Relaxed structures from a DFT study of Sn at the Σ7 (21-30)[0001] symmetric tilt grain boundary in hcp Ru

They can include metastable forms and reference structures, such as a clean host or a free molecule. Learned potentials proposed many of the starting structures, and made any amorphous part.

A bicrystal and its third vector (Ru107Sn), relaxed in r2SCAN:
108
Lattice="4.2623 7.1544 -0.0065 -4.2623 7.1544 -0.0065 0 -0.0223 24.5605" pbc="T T T"
Ru 1.067 2.716 0.561
Ru -1.065 4.311 0.6
Ru 1.065 9.871 0.561
Ru -1.065 11.469 0.587
Ru -3.197 7.283 0.973
Ru 1.067 7.283 0.98
Ru -1.065 8.84 1.767
Ru 3.197 8.841 1.772
Ru 1.066 4.816 2.067
Ru 1.066 11.971 2.067
Ru -1.065 6.303 2.34
Ru 3.197 6.303 2.337
Ru 1.066 2.236 3.129
Ru 1.066 9.391 3.129
Ru -1.065 3.787 3.307
Ru -1.065 10.941 3.295
Ru -3.197 6.847 3.837
Ru 1.066 6.847 3.83
Ru -1.065 8.362 4.279
Ru 3.197 8.361 4.285
Ru 1.066 4.293 4.775
Ru 1.066 11.447 4.775
Ru -1.065 5.838 5.04
Ru 3.197 5.838 5.034
Ru -3.197 8.88 5.726
Ru 1.066 8.88 5.732
Ru -1.065 3.26 5.986
Ru -1.065 10.413 5.979
Ru -3.196 6.345 6.526
Ru 1.065 6.345 6.519
Ru -1.065 7.876 6.914
Ru 3.197 7.873 6.918
Ru 1.065 3.787 7.444
Ru 1.066 10.941 7.444
Ru -1.065 5.323 7.684
Ru -1.065 12.475 7.673
Ru -3.194 8.398 8.39
Ru 1.063 8.398 8.396
Ru -1.065 2.768 8.689
Ru -1.065 9.936 8.677
Ru -3.196 5.832 9.118
Ru 1.066 5.832 9.112
Ru -1.065 7.345 9.523
Ru 3.197 7.348 9.516
Ru 1.078 3.273 10.155
Ru 1.053 10.427 10.155
Ru -1.065 4.811 10.289
Ru -1.065 11.981 10.296
Ru -3.151 7.846 11.121
Ru 1.02 7.846 11.127
Ru -1.065 2.238 11.366
Ru -1.065 9.362 11.43
Ru -3.157 5.5 11.665
Ru 1.026 5.5 11.658
Ru -1.065 4.419 12.847
Ru -1.065 11.594 12.848
Ru 1.062 2.815 12.87
Ru 1.07 9.969 12.87
Sn 3.197 7.145 12.973
Ru -1.065 6.98 13.321
Ru -3.156 5.446 14.087
Ru 1.025 5.446 14.081
Ru -1.065 2.33 14.406
Ru -1.065 9.485 14.355
Ru -3.156 7.951 14.678
Ru 1.026 7.951 14.684
Ru -1.065 4.866 15.446
Ru -1.065 12.031 15.451
Ru 1.073 3.336 15.613
Ru 1.059 10.49 15.613
Ru -1.065 7.427 16.158
Ru 3.197 7.406 16.24
Ru -3.184 5.911 16.611
Ru 1.054 5.911 16.604
Ru -1.065 2.816 17.087
Ru -1.065 9.996 17.075
Ru -3.189 8.442 17.35
Ru 1.058 8.442 17.357
Ru -1.065 5.396 18.066
Ru 3.197 5.394 18.06
Ru 1.063 3.856 18.308
Ru 1.069 11.01 18.308
Ru -1.065 7.93 18.832
Ru 3.197 7.932 18.825
Ru 1.062 6.404 19.248
Ru -3.193 6.404 19.255
Ru -1.065 3.327 19.777
Ru -1.065 10.479 19.759
Ru 1.064 1.796 19.992
Ru 1.067 8.951 19.992
Ru -1.065 5.873 20.727
Ru 3.197 5.873 20.722
Ru 1.066 4.343 20.994
Ru 1.065 11.498 20.994
Ru -1.065 8.436 21.418
Ru 3.197 8.43 21.427
Ru -3.196 6.916 21.887
Ru 1.065 6.916 21.881
Ru -1.065 3.861 22.482
Ru -1.065 11.016 22.47
Ru 1.066 2.288 22.592
Ru 1.065 9.442 22.592
Ru -1.065 6.402 23.515
Ru 3.197 6.406 23.503
Ru 1.066 4.943 23.753
Ru 1.066 12.098 23.753
Ru -1.065 8.768 23.947
Ru 3.197 8.771 23.954
